Relaxed structures from a DFT study of these cases:
- a Si vacancy with added H near the interface of SiO2 on Si(001) (model 3)
- a Si vacancy near the interface of SiO2 on Si(001) (model 3)

They can include metastable forms and reference structures, such as a clean host or a free molecule. Learned potentials proposed many of the starting structures, and made any amorphous part.

A periodic cell (H6O69Si132), relaxed in r2SCAN:
207
Lattice="10.8886 0 0 0 10.8886 0 0.5359 0.1607 30.0152" pbc="T T T"
O 2.814 8.202 0.132
O 8.327 2.713 0.226
Si 4.404 4.122 0.623
Si 1.658 7.112 0.586
Si 3.937 9.324 0.602
Si 1.293 1.299 0.701
Si 7.458 7.389 0.749
Si 9.146 9.111 0.728
Si 7.254 1.575 0.757
Si 9.439 3.786 0.809
Si 2.82 5.423 1.834
Si 2.839 0.045 1.95
Si 8.329 5.53 1.947
Si 5.582 8.219 1.922
Si 5.685 2.786 2.044
Si 0.095 8.217 1.956
Si 8.305 10.856 2.081
Si 0.05 2.634 2.156
Si 4.228 6.775 3.245
Si 4.236 1.396 3.311
Si 1.492 4.098 3.308
Si 1.464 9.578 3.329
Si 6.995 4.178 3.386
Si 9.718 6.796 3.362
Si 6.845 9.574 3.391
Si 9.639 1.28 3.5
Si 2.861 8.165 4.621
Si 5.537 0.049 4.749
Si 2.861 2.746 4.676
Si 8.303 2.749 4.748
Si 0.167 5.441 4.726
Si 5.564 5.483 4.708
Si 8.282 8.176 4.676
Si 0.154 10.86 4.798
Si 1.527 6.826 6.047
Si 1.516 1.38 6.079
Si 6.921 1.399 6.091
Si 4.213 4.104 6.056
Si 9.693 4.079 6.096
Si 6.93 6.837 6.075
Si 4.178 9.532 6.053
Si 9.638 9.507 6.089
Si 5.559 2.748 7.43
Si 2.866 5.466 7.431
Si 8.304 5.452 7.415
Si 0.145 8.164 7.414
Si 5.555 8.204 7.437
Si 2.845 10.893 7.445
Si 8.293 10.905 7.435
Si 0.158 2.713 7.465
Si 9.671 1.347 8.82
Si 4.208 1.384 8.787
Si 1.529 4.079 8.802
Si 6.936 4.093 8.774
Si 4.205 6.837 8.813
Si 9.683 6.807 8.761
Si 1.477 9.531 8.805
Si 6.909 9.572 8.801
Si 11.024 5.433 10.128
Si 5.6 5.466 10.141
Si 8.289 8.154 10.097
Si 5.561 0.069 10.174
Si 2.901 2.745 10.193
Si 8.296 2.74 10.152
Si 2.821 8.18 10.198
Si 11.012 10.859 10.206
Si 1.499 1.387 11.509
Si 9.586 4.18 11.471
Si 7.057 6.716 11.467
Si 1.461 6.757 11.543
Si 9.611 9.453 11.523
Si 4.218 9.569 11.512
Si 6.913 1.44 11.554
Si 4.295 4.119 11.558
Si 10.994 2.798 12.849
Si 5.665 8.154 12.797
Si 8.229 10.857 12.82
Si 2.911 5.456 12.905
Si 10.786 7.905 12.886
Si 2.852 10.925 12.944
Si 5.773 2.961 13.004
Si 9.607 1.352 14.076
Si 1.35 9.358 14.084
Si 1.551 4.065 14.245
Si 4.299 6.907 14.205
Si 4.31 1.494 14.322
Si 6.905 9.515 14.252
Si 7.369 4.529 14.403
Si 9.361 6.462 14.419
Si 10.89 10.75 15.358
Si 2.805 8.197 15.498
Si 8.457 2.749 15.574
Si 5.598 10.93 15.644
Si 3.091 2.976 15.726
Si 11.077 5.353 15.654
Si 5.815 5.824 15.674
Si 8.243 8.161 15.667
O 1.114 0.831 16.078
Si 4.253 4.637 16.839
Si 7.281 1.181 16.901
Si 10.211 3.576 16.895
Si 1.802 6.578 16.881
Si 3.986 9.683 16.851
Si 9.418 9.755 16.886
O 2.44 2.531 17.222
Si 0.924 1.933 17.252
Si 6.871 7.201 17.314
O 3.041 5.621 17.383
O 8.361 10.923 17.389
H 3.084 10.616 17.577
O 5.025 4.014 18.131
O 6.771 2.008 18.216
O 1.099 7.223 18.204
O 10.018 9.02 18.227
H 9.807 3.928 18.272
Si 5.328 8.593 18.383
O 0.442 1.119 18.568
Si 6.33 3.423 18.869
O 7.569 4.482 18.874
O 9.565 6.456 18.914
Si 10.632 7.69 18.942
Si 7.988 6.049 19.121
O 5.953 9.866 19.235
O 4.684 7.586 19.521
Si 10.982 1.195 20.142
O 5.875 3.141 20.38
O 11.043 8.117 20.448
O 9.381 1.137 20.468
O 0.701 2.585 20.669
O 7.748 6.329 20.72
Si 5.662 10.42 20.733
O 4.683 0.811 20.786
O 0.746 10.75 20.805
O 3.286 2.988 20.998
Si 4.545 7.694 21.136
Si 4.745 2.366 21.231
O 7.07 10.888 21.347
O 1.604 4.965 21.402
Si 10.957 9.41 21.419
O 3.029 7.286 21.524
Si 8.628 0.245 21.609
Si 1.808 3.345 21.559
O 4.943 9.215 21.559
O 9.379 9.701 21.674
O 5.516 6.676 21.923
Si 7.012 6.121 22.154
Si 2.344 6.065 22.332
O 7.001 4.566 22.627
O 5.232 2.542 22.768
O 0.81 9.115 22.814
O 8.766 0.991 23.03
O 1.558 2.817 23.063
O 3.504 5.239 23.105
O 7.68 6.981 23.357
O 1.359 6.646 23.468
Si 6.23 3.514 23.599
H 2.012 3.231 23.804
Si 0.666 8.011 23.98
O 10.014 7.691 24.237
O 7.236 2.576 24.445
Si 8.114 1.216 24.483
Si 3.944 5.124 24.646
O 5.369 4.375 24.669
Si 8.565 7.207 24.692
O 7.207 10.807 24.894
O 2.771 4.211 25.307
O 4.06 6.585 25.315
O 1.323 8.555 25.335
O 9.342 1.428 25.513
O 8.684 5.802 25.508
O 7.969 8.372 25.659
O 5.452 8.839 25.707
H 2.8 10.564 25.793
Si 6.899 9.566 25.902
O 0.768 2.702 26.148
Si 4.56 7.67 26.41
Si 2.141 9.419 26.43
Si 10.169 2.237 26.633
Si 2.048 3.575 26.604
O 9.357 3.606 26.973
Si 8.965 5.183 26.979
O 3.268 8.408 27.053
O 3.124 2.619 27.332
O 5.293 4.159 27.414
O 6.944 10.195 27.402
O 5.422 6.84 27.516
O 1.647 4.794 27.577
O 1.121 9.972 27.561
O 5.384 1.451 27.723
O 10.19 6.029 27.658
O 7.613 5.353 27.843
O 10.368 1.198 27.868
Si 4.577 2.822 28.006
Si 6.028 5.45 28.094
Si 6.16 0.234 28.473
Si 0.58 5.538 28.533
Si 11.034 10.775 28.569
O 9.923 9.748 29.166
O 1.369 6.741 29.272
H 7.709 7.314 29.33
O 5.103 10.189 29.275
O 7.215 0.927 29.475
O 4.427 3.111 29.595
O 10.909 4.457 29.588
H 2.348 2.393 29.713
O 5.758 5.37 29.698
O 0.952 0.346 29.89

A periodic cell (H6O69Si132, charge +1, net moment 1 μB), relaxed in r2SCAN:
207
Lattice="10.8886 0 0 0 10.8886 0 0.5359 0.1607 30.0152" pbc="T T T"
O 2.839 8.163 0.166
O 8.345 2.68 0.258
Si 4.429 4.091 0.634
Si 1.684 7.073 0.613
Si 3.953 9.29 0.634
Si 1.311 1.251 0.717
Si 9.163 9.074 0.744
Si 7.269 1.541 0.777
Si 9.464 3.744 0.838
Si 7.481 7.344 0.771
Si 2.847 5.383 1.855
Si 5.604 8.178 1.943
Si 8.353 5.488 1.979
Si 0.116 8.18 1.975
Si 2.852 10.891 1.984
Si 5.702 2.748 2.065
Si 8.322 10.815 2.099
Si 0.072 2.582 2.182
Si 4.258 1.354 3.335
Si 1.522 4.05 3.323
Si 4.252 6.73 3.267
Si 7.019 4.126 3.416
Si 9.747 6.756 3.383
Si 1.485 9.531 3.359
Si 6.87 9.528 3.411
Si 9.662 1.225 3.52
Si 2.885 8.116 4.647
Si 2.885 2.703 4.699
Si 0.198 5.395 4.739
Si 5.585 5.435 4.73
Si 8.309 8.13 4.695
Si 8.336 2.694 4.772
Si 0.174 10.81 4.827
Si 5.564 10.891 4.77
Si 1.541 1.335 6.098
Si 6.951 1.346 6.117
Si 9.739 4.025 6.109
Si 4.237 4.057 6.085
Si 1.553 6.771 6.073
Si 6.967 6.778 6.085
Si 4.214 9.476 6.072
Si 9.661 9.453 6.115
Si 8.336 5.382 7.416
Si 0.162 8.102 7.438
Si 5.594 8.133 7.446
Si 2.878 10.846 7.446
Si 0.204 2.675 7.495
Si 5.594 2.707 7.452
Si 2.89 5.42 7.466
Si 8.324 10.854 7.462
Si 4.241 1.335 8.789
Si 9.693 1.32 8.832
Si 6.981 4.046 8.803
Si 9.704 6.712 8.778
Si 4.251 6.773 8.839
Si 1.507 9.481 8.793
Si 6.945 9.493 8.813
Si 1.585 4.026 8.863
Si 8.337 8.077 10.097
Si 5.57 10.876 10.146
Si 2.993 2.692 10.244
Si 8.305 2.674 10.185
Si 5.631 5.389 10.177
Si 11.065 5.387 10.168
Si 2.868 8.15 10.178
Si 11.063 10.839 10.168
Si 9.691 9.398 11.442
Si 1.56 1.324 11.508
Si 6.93 1.3 11.54
Si 9.683 4.025 11.547
Si 1.563 6.708 11.524
Si 6.946 6.775 11.531
Si 4.203 9.566 11.524
Si 4.444 4.016 11.674
Si 8.261 10.703 12.733
Si 11.086 2.664 12.843
Si 11.015 8.042 12.815
Si 5.58 8.198 12.812
Si 2.986 5.395 12.898
Si 8.42 5.518 12.851
Si 2.889 10.93 12.952
Si 5.836 2.645 13.167
Si 9.559 1.254 13.96
Si 1.442 9.446 14.109
Si 1.561 4.059 14.188
Si 4.278 6.888 14.212
Si 6.88 9.502 14.24
Si 4.204 1.415 14.439
Si 9.657 6.808 14.354
Si 8.021 2.636 15.042
Si 10.85 10.743 15.357
Si 11.055 5.356 15.549
Si 2.775 8.147 15.529
Si 8.224 8.192 15.653
Si 5.522 10.833 15.677
Si 2.967 3.013 15.785
Si 5.709 5.897 15.776
O 0.985 0.903 16.087
Si 9.771 3.611 16.425
Si 7.194 1.187 16.788
Si 4.175 4.643 16.921
Si 1.722 6.538 16.893
Si 3.942 9.599 16.921
Si 9.355 9.79 16.875
Si 0.585 2.079 17.137
O 2.065 2.769 17.194
O 8.336 0.124 17.311
Si 6.887 7.21 17.329
O 2.947 5.612 17.458
H 3.029 10.582 17.57
H 9.203 4.023 17.718
O 6.78 2.123 18.049
O 4.952 4.038 18.212
O 0.999 7.264 18.151
O 9.905 9.04 18.225
O 10.96 1.365 18.488
Si 5.349 8.604 18.454
Si 6.29 3.425 18.877
O 9.523 6.455 18.932
Si 10.554 7.717 18.933
O 7.495 4.51 18.974
Si 7.95 6.065 19.179
O 5.919 9.906 19.289
O 4.794 7.542 19.578
Si 10.826 1.312 20.1
O 5.868 2.992 20.355
O 10.997 8.162 20.417
O 9.259 1.27 20.547
O 0.667 2.638 20.625
O 0.617 10.817 20.628
O 7.721 6.384 20.762
Si 5.601 10.434 20.801
O 4.56 0.775 20.855
O 3.26 3.03 20.973
Si 4.685 2.345 21.244
Si 4.567 7.67 21.188
Si 10.882 9.492 21.337
O 1.56 4.995 21.397
O 6.983 10.965 21.419
Si 1.774 3.376 21.535
O 3.033 7.277 21.49
O 4.934 9.195 21.608
O 9.3 9.756 21.59
Si 8.551 0.302 21.652
O 5.51 6.668 22.024
Si 7.017 6.121 22.209
Si 2.296 6.1 22.323
O 6.998 4.551 22.629
O 0.75 9.238 22.732
O 5.178 2.566 22.769
O 1.526 2.817 23.027
O 8.748 0.953 23.107
O 3.423 5.264 23.13
O 1.3 6.758 23.401
O 7.728 6.963 23.392
Si 6.196 3.516 23.602
H 1.983 3.21 23.778
Si 0.655 8.144 23.921
O 10.014 7.841 24.273
Si 8.064 1.206 24.541
O 7.18 2.561 24.456
O 5.34 4.403 24.653
Si 3.899 5.122 24.657
Si 8.605 7.241 24.724
O 7.154 10.799 24.944
O 1.4 8.708 25.22
O 2.754 4.17 25.314
O 4.005 6.57 25.35
O 8.796 5.836 25.524
O 9.276 1.433 25.585
O 7.938 8.356 25.698
O 5.418 8.818 25.745
Si 6.864 9.544 25.94
H 2.873 10.642 25.914
O 0.751 2.662 26.167
Si 4.512 7.655 26.441
Si 2.154 9.473 26.428
Si 2.029 3.544 26.614
Si 10.147 2.234 26.676
O 9.371 3.624 27.014
Si 8.982 5.203 27.004
O 3.217 8.403 27.067
O 3.109 2.603 27.361
O 5.283 4.137 27.423
O 6.928 10.161 27.444
O 1.073 9.969 27.532
O 1.616 4.773 27.571
O 5.361 6.822 27.556
O 5.376 1.429 27.745
O 7.588 5.377 27.797
O 10.175 6.035 27.753
O 10.35 1.202 27.92
Si 4.569 2.801 28.019
Si 6.011 5.436 28.094
Si 6.153 0.216 28.501
Si 0.587 5.509 28.569
Si 11.025 10.763 28.579
O 9.926 9.728 29.191
O 1.403 6.696 29.306
O 5.099 10.18 29.317
H 7.732 7.256 29.356
O 7.215 0.91 29.497
O 4.438 3.085 29.614
O 10.945 4.417 29.632
O 5.785 5.333 29.708
H 2.38 2.358 29.752
O 0.98 0.305 29.891

A periodic cell (H6O69Si132, charge +1, net moment 1 μB), relaxed in r2SCAN:
207
Lattice="10.8886 0 0 0 10.8886 0 0.5359 0.1607 30.0152" pbc="T T T"
O 2.799 8.191 0.155
O 8.308 2.699 0.252
Si 4.395 4.097 0.618
Si 1.647 7.094 0.596
Si 3.923 9.312 0.616
Si 1.274 1.285 0.711
Si 9.13 9.094 0.734
Si 7.238 1.553 0.768
Si 9.421 3.772 0.83
Si 7.438 7.37 0.766
Si 2.809 5.402 1.843
Si 5.562 8.204 1.945
Si 2.815 0.029 1.972
Si 8.302 5.513 1.98
Si 0.076 8.198 1.97
Si 5.659 2.76 2.057
Si 8.288 10.835 2.099
Si 10.919 2.612 2.179
Si 4.209 1.382 3.333
Si 1.471 4.086 3.32
Si 4.199 6.758 3.26
Si 1.436 9.563 3.347
Si 6.953 4.154 3.408
Si 9.696 6.788 3.383
Si 6.825 9.561 3.411
Si 9.611 1.262 3.52
Si 2.828 8.145 4.645
Si 2.832 2.736 4.701
Si 0.143 5.428 4.745
Si 5.521 5.462 4.736
Si 8.258 8.164 4.705
Si 5.514 0.036 4.773
Si 8.268 2.728 4.771
Si 0.121 10.838 4.827
Si 1.476 1.375 6.096
Si 6.891 1.385 6.127
Si 4.16 4.098 6.101
Si 9.657 4.071 6.104
Si 1.491 6.813 6.082
Si 6.905 6.81 6.083
Si 4.153 9.511 6.064
Si 9.604 9.494 6.131
Si 8.273 5.435 7.44
Si 5.529 8.166 7.439
Si 2.815 10.88 7.443
Si 10.995 2.71 7.481
Si 5.536 2.755 7.463
Si 2.799 5.453 7.497
Si 10.988 8.136 7.462
Si 8.258 10.893 7.49
Si 4.168 1.382 8.776
Si 6.917 4.098 8.825
Si 4.19 6.816 8.838
Si 9.629 6.771 8.821
Si 1.445 9.527 8.804
Si 6.878 9.511 8.818
Si 9.626 1.372 8.861
Si 1.411 4.085 8.868
Si 5.508 10.911 10.127
Si 2.838 2.733 10.167
Si 8.251 2.747 10.233
Si 5.58 5.461 10.199
Si 8.258 8.123 10.16
Si 2.801 8.18 10.182
Si 10.995 10.875 10.196
Si 10.894 5.408 10.271
Si 6.862 1.346 11.512
Si 1.482 1.381 11.517
Si 4.235 4.079 11.533
Si 1.467 6.758 11.524
Si 9.611 9.474 11.501
Si 4.138 9.615 11.503
Si 6.914 6.811 11.605
Si 9.465 4.116 11.743
Si 10.935 8.065 12.847
Si 5.551 8.292 12.801
Si 8.21 10.826 12.811
Si 5.513 2.66 12.898
Si 11.032 2.746 12.873
Si 2.913 5.462 12.881
Si 2.826 10.949 12.947
Si 8.015 5.498 13.308
Si 9.602 1.314 14.04
Si 1.423 9.44 14.098
Si 1.575 4.067 14.215
Si 4.306 6.912 14.159
Si 6.901 9.527 14.278
Si 4.223 1.38 14.387
Si 9.662 6.801 14.404
Si 6.06 5.768 15.334
Si 10.91 10.77 15.411
Si 2.842 8.206 15.502
Si 8.476 2.6 15.583
Si 11.161 5.402 15.616
Si 3.092 2.988 15.706
Si 8.304 8.237 15.684
Si 5.618 10.906 15.709
O 1.103 0.922 16.064
Si 4.446 4.626 16.614
Si 10.158 3.666 16.802
Si 1.925 6.544 16.863
Si 4.03 9.629 16.891
Si 7.311 1.115 17.002
Si 9.469 9.763 16.95
Si 0.894 2.028 17.236
O 2.4 2.656 17.21
O 3.287 5.672 17.192
Si 6.949 7.085 17.212
O 8.404 10.886 17.521
H 3.122 10.546 17.638
O 5.238 4.052 17.905
H 9.762 4.01 18.177
O 1.22 7.093 18.231
O 10.176 8.959 18.188
O 6.835 1.977 18.298
Si 5.402 8.489 18.355
O 0.39 1.224 18.541
Si 6.39 3.438 18.845
O 7.663 4.447 18.933
O 9.637 6.439 18.926
Si 10.752 7.629 18.94
Si 8.06 6.026 19.122
O 6.034 9.779 19.182
O 4.795 7.484 19.504
Si 10.954 1.217 20.131
O 5.75 3.25 20.295
O 11.154 8.094 20.432
O 9.361 1.127 20.463
O 4.752 0.818 20.638
O 0.652 2.598 20.693
O 7.765 6.354 20.697
Si 5.69 10.394 20.656
O 0.747 10.754 20.729
O 3.233 2.896 21.02
Si 4.584 7.668 21.111
Si 4.731 2.353 21.168
O 7.079 10.837 21.325
O 1.617 4.952 21.397
Si 10.993 9.405 21.372
O 3.067 7.247 21.466
O 4.91 9.221 21.469
Si 8.636 0.189 21.587
Si 1.778 3.331 21.583
O 9.4 9.65 21.576
O 5.56 6.713 21.961
Si 7.05 6.125 22.148
Si 2.366 6.059 22.313
O 7.009 4.561 22.591
O 5.279 2.5 22.685
O 0.814 9.15 22.789
O 8.792 0.88 23.031
O 1.507 2.832 23.09
O 3.514 5.227 23.097
O 7.758 6.96 23.341
O 1.392 6.685 23.433
Si 6.246 3.481 23.544
H 1.965 3.241 23.832
Si 0.7 8.045 23.961
O 10.061 7.707 24.272
O 7.266 2.543 24.372
Si 8.126 1.175 24.467
O 5.365 4.302 24.63
Si 3.958 5.088 24.636
Si 8.609 7.202 24.697
O 7.2 10.793 24.914
O 2.771 4.201 25.311
O 4.1 6.54 25.318
O 1.389 8.609 25.29
O 9.347 1.411 25.5
O 8.713 5.793 25.511
O 7.98 8.356 25.656
O 5.458 8.81 25.714
Si 6.902 9.541 25.91
H 2.858 10.584 25.892
O 0.773 2.682 26.145
Si 4.571 7.636 26.415
Si 2.172 9.415 26.45
Si 10.173 2.215 26.623
Si 2.051 3.554 26.606
O 9.364 3.583 26.974
Si 8.975 5.162 26.98
O 3.272 8.363 27.057
O 3.129 2.594 27.329
O 5.3 4.135 27.414
O 6.94 10.159 27.419
O 5.428 6.818 27.534
O 1.645 4.755 27.602
O 1.119 9.925 27.578
O 5.389 1.427 27.73
O 10.194 6.006 27.673
O 7.621 5.33 27.843
O 10.372 1.169 27.857
Si 4.58 2.798 28.002
Si 6.036 5.424 28.096
Si 6.157 0.207 28.48
Si 0.579 5.511 28.548
Si 11.033 10.75 28.567
O 9.914 9.735 29.179
O 1.368 6.717 29.286
O 5.094 10.176 29.295
H 7.684 7.286 29.351
O 7.21 0.901 29.489
O 4.42 3.088 29.593
O 10.896 4.45 29.621
H 2.337 2.395 29.743
O 5.765 5.338 29.705
O 0.948 0.332 29.89

A periodic cell (H6O69Si132, charge +2), relaxed in r2SCAN:
207
Lattice="10.8886 0 0 0 10.8886 0 0.5359 0.1607 30.0152" pbc="T T T"
O 2.812 8.188 0.179
O 8.325 2.694 0.275
Si 4.419 4.095 0.613
Si 1.661 7.088 0.601
Si 3.934 9.312 0.626
Si 1.286 1.273 0.701
Si 9.141 9.09 0.732
Si 7.252 1.548 0.77
Si 9.444 3.766 0.838
Si 7.453 7.358 0.767
Si 2.833 5.397 1.862
Si 2.825 0.027 1.989
Si 8.319 5.508 1.997
Si 0.088 8.198 1.988
Si 5.582 8.195 1.957
Si 5.676 2.757 2.077
Si 8.307 10.827 2.114
Si 0.058 2.601 2.189
Si 4.225 1.375 3.344
Si 1.495 4.078 3.327
Si 4.219 6.755 3.271
Si 6.977 4.15 3.421
Si 9.716 6.782 3.396
Si 1.455 9.556 3.358
Si 6.843 9.552 3.419
Si 9.633 1.258 3.523
Si 2.853 2.731 4.723
Si 2.851 8.139 4.672
Si 8.276 8.158 4.726
Si 5.535 0.028 4.79
Si 8.299 2.722 4.797
Si 0.168 5.42 4.76
Si 5.544 5.462 4.759
Si 0.141 10.834 4.848
Si 1.5 1.368 6.113
Si 6.91 1.381 6.135
Si 4.183 4.095 6.115
Si 9.701 4.058 6.127
Si 1.514 6.801 6.097
Si 6.929 6.805 6.104
Si 4.181 9.502 6.085
Si 9.623 9.49 6.142
Si 0.159 2.707 7.531
Si 5.558 2.749 7.487
Si 2.827 5.447 7.525
Si 8.299 5.413 7.454
Si 11.008 8.127 7.474
Si 5.553 8.158 7.478
Si 2.843 10.878 7.468
Si 8.279 10.897 7.508
Si 4.196 1.378 8.805
Si 6.941 4.085 8.842
Si 9.659 6.746 8.819
Si 1.468 9.518 8.805
Si 6.906 9.519 8.837
Si 9.646 1.373 8.876
Si 1.49 4.07 8.932
Si 4.218 6.795 8.871
Si 8.287 8.105 10.145
Si 5.611 5.435 10.243
Si 2.817 8.175 10.194
Si 5.526 10.914 10.168
Si 11.023 10.875 10.197
Si 2.943 2.732 10.275
Si 8.262 2.735 10.267
Si 10.925 5.394 10.286
Si 1.496 1.382 11.53
Si 1.512 6.732 11.527
Si 9.66 9.429 11.461
Si 4.136 9.618 11.517
Si 6.896 1.316 11.563
Si 6.931 6.832 11.598
Si 4.422 4.024 11.7
Si 9.471 4.128 11.75
Si 10.98 8.063 12.836
Si 5.534 8.278 12.801
Si 8.236 10.729 12.769
Si 11.002 2.72 12.875
Si 2.958 5.432 12.889
Si 2.834 0.077 12.965
Si 5.799 2.623 13.217
Si 8.028 5.549 13.291
Si 9.566 1.241 14.002
Si 1.432 9.452 14.102
Si 1.554 4.074 14.175
Si 4.287 6.916 14.177
Si 6.872 9.511 14.272
Si 9.667 6.841 14.378
Si 4.2 1.374 14.459
Si 8.05 2.565 15.167
Si 6.019 5.792 15.358
Si 10.881 10.748 15.392
Si 2.793 8.171 15.505
Si 11.082 5.372 15.567
Si 2.984 3.007 15.738
Si 8.259 8.223 15.675
Si 5.539 10.828 15.738
O 1.03 0.924 16.08
Si 9.823 3.617 16.46
Si 4.381 4.629 16.648
Si 7.236 1.125 16.895
Si 1.837 6.513 16.852
Si 3.957 9.569 16.934
Si 9.42 9.77 16.923
Si 0.651 2.095 17.148
O 2.126 2.809 17.173
O 3.215 5.674 17.199
Si 6.922 7.086 17.234
O 8.39 10.96 17.413
H 3.053 10.518 17.645
H 9.292 4.017 17.77
O 5.187 4.093 17.942
O 6.836 2.041 18.175
O 1.144 7.116 18.196
O 10.077 8.967 18.185
Si 5.37 8.48 18.395
O 11.047 1.364 18.494
Si 6.359 3.44 18.838
O 9.6 6.427 18.931
Si 10.686 7.642 18.93
O 7.607 4.465 18.997
Si 8.025 6.035 19.156
O 5.99 9.781 19.208
O 4.806 7.452 19.539
Si 10.848 1.277 20.102
O 5.737 3.159 20.275
O 11.11 8.119 20.408
O 9.271 1.188 20.5
O 0.659 10.789 20.623
O 4.668 0.786 20.678
O 0.611 2.619 20.678
O 7.734 6.395 20.721
Si 5.639 10.386 20.691
O 3.201 2.921 20.999
Si 4.564 7.646 21.143
Si 4.681 2.333 21.171
Si 10.942 9.449 21.322
O 1.567 4.961 21.402
O 7.017 10.861 21.358
O 3.038 7.239 21.459
O 4.887 9.197 21.5
O 9.349 9.677 21.544
Si 8.579 0.211 21.608
Si 1.742 3.339 21.57
O 5.528 6.692 22.008
Si 7.03 6.124 22.171
Si 2.313 6.071 22.313
O 6.997 4.55 22.582
O 5.23 2.512 22.685
O 0.783 9.212 22.734
O 8.764 0.861 23.066
O 1.484 2.821 23.075
O 3.45 5.238 23.111
O 1.336 6.734 23.407
O 7.743 6.951 23.364
Si 6.215 3.482 23.536
H 1.957 3.219 23.813
Si 0.673 8.116 23.918
O 10.032 7.804 24.258
O 7.223 2.54 24.376
Si 8.09 1.178 24.491
O 5.345 4.326 24.616
Si 3.93 5.094 24.635
Si 8.612 7.227 24.7
O 7.167 10.798 24.946
O 1.392 8.682 25.234
O 2.765 4.184 25.32
O 4.069 6.541 25.329
O 9.304 1.43 25.533
O 8.777 5.821 25.511
O 7.952 8.349 25.677
O 5.431 8.814 25.739
Si 6.879 9.536 25.927
H 2.874 10.62 25.92
O 0.761 2.67 26.158
Si 4.534 7.639 26.422
Si 2.161 9.445 26.428
Si 10.155 2.227 26.638
Si 2.04 3.546 26.609
O 9.37 3.609 26.999
Si 8.982 5.188 26.983
O 3.229 8.37 27.053
O 3.116 2.595 27.354
O 5.293 4.136 27.419
O 6.934 10.146 27.443
O 1.63 4.756 27.598
O 5.38 6.822 27.556
O 1.093 9.941 27.554
O 5.389 1.429 27.741
O 10.181 6.025 27.723
O 7.605 5.364 27.81
O 10.351 1.188 27.884
Si 4.575 2.799 28.004
Si 6.024 5.434 28.085
Si 6.158 0.21 28.486
Si 0.583 5.511 28.556
Si 11.026 10.76 28.559
O 9.916 9.738 29.187
O 1.386 6.708 29.3
O 5.094 10.188 29.317
H 7.699 7.267 29.354
O 7.213 0.901 29.501
O 4.432 3.084 29.605
O 10.922 4.448 29.643
H 2.357 2.388 29.745
O 5.786 5.334 29.706
O 0.957 0.323 29.886
